Relaxed structures from a DFT study of these cases:
- bulk wurtzite Zn0.67Mg0.33O; ordered alloy with zigzag chains of the rarer cation, stress-free
- bulk fcc Pt; stress-free
- a shorted capacitor of wurtzite Zn0.67Mg0.33O (0001) between Pt(111) electrodes; 8 cation planes thick, ordered alloy with zigzag chains of the rarer cation, fcc Pt strained to fit the film, abrupt single-domain model

They can include metastable forms, forms that only their symmetry keeps from distorting, and reference structures, such as a clean host or a free molecule. Many lattices were held, and may come from another functional. Learned potentials proposed many of the starting structures, and made any amorphous part.

A periodic stack of film and electrode (8 Mg, 24 O, 20 Pt and 16 Zn atoms), relaxed in r2SCAN+rVV10 with its third lattice vector free:
68
Lattice="5.6074 0 0 -2.8037 4.8578 0 -2.3022 0.802 32.2885" pbc="T T T"
Mg 2.699 4.689 0.037
Zn -0.094 3.064 0.087
O 2.715 1.441 1.781
O -0.088 3.078 2.034
O 2.732 4.689 1.985
Zn 4.544 1.445 2.542
Zn 1.817 3.032 2.542
Mg -1.001 4.726 2.562
O -1.044 1.437 4.515
O 1.787 3.058 4.514
O -1.034 4.701 4.522
Zn -0.097 3.063 5.11
Mg -2.906 4.684 5.126
Zn 2.707 1.451 5.17
O 2.725 1.432 7.131
O -0.081 3.061 7.091
O -2.871 4.675 7.091
Zn -1.003 1.437 7.725
Zn 1.787 3.063 7.722
Mg -1.009 4.67 7.721
O -1.018 1.431 9.698
O 1.782 3.067 9.694
O -1.038 4.674 9.685
Zn 2.709 1.437 10.303
Zn -0.09 3.059 10.31
Mg -2.897 4.676 10.322
O 2.718 1.437 12.279
O -0.076 3.072 12.283
O -2.866 4.677 12.285
Zn -1.012 1.446 12.882
Zn 1.794 3.06 12.911
Mg -1.003 4.681 12.913
O -1.014 1.443 14.849
O 1.791 3.07 14.89
O -1.023 4.684 14.877
Zn 2.739 1.441 15.495
Zn -0.093 3.051 15.497
Mg -2.892 4.7 15.487
O 2.768 1.44 17.467
O -0.078 3.048 17.469
O -2.869 4.712 17.451
Zn 1.816 3.072 18.028
Mg -0.997 4.686 18.112
Zn -0.991 1.442 18.279
Pt 0.401 0.649 20.536
Pt 3.206 0.627 20.528
Pt -1.025 3.063 20.53
Pt 1.794 3.066 20.579
Pt -2.427 2.253 22.843
Pt 0.371 2.253 22.839
Pt -3.823 4.691 22.841
Pt -1.019 4.68 22.82
Pt -1.027 1.434 25.085
Pt 1.785 1.451 25.078
Pt -2.43 3.875 25.081
Pt 0.362 3.878 25.078
Pt -1.066 3.044 27.291
Pt 1.79 3.122 27.3
Pt -2.376 5.466 27.291
Pt 0.383 5.497 27.341
Pt 0.384 2.252 29.372
Pt -2.548 2.242 29.635
Pt -0.933 4.578 29.624
Pt -3.74 4.791 29.635
O 2.386 2.26 31.692
O -0.594 3.967 31.69
O -3.387 5.388 31.7
Zn 0.404 2.255 32.026
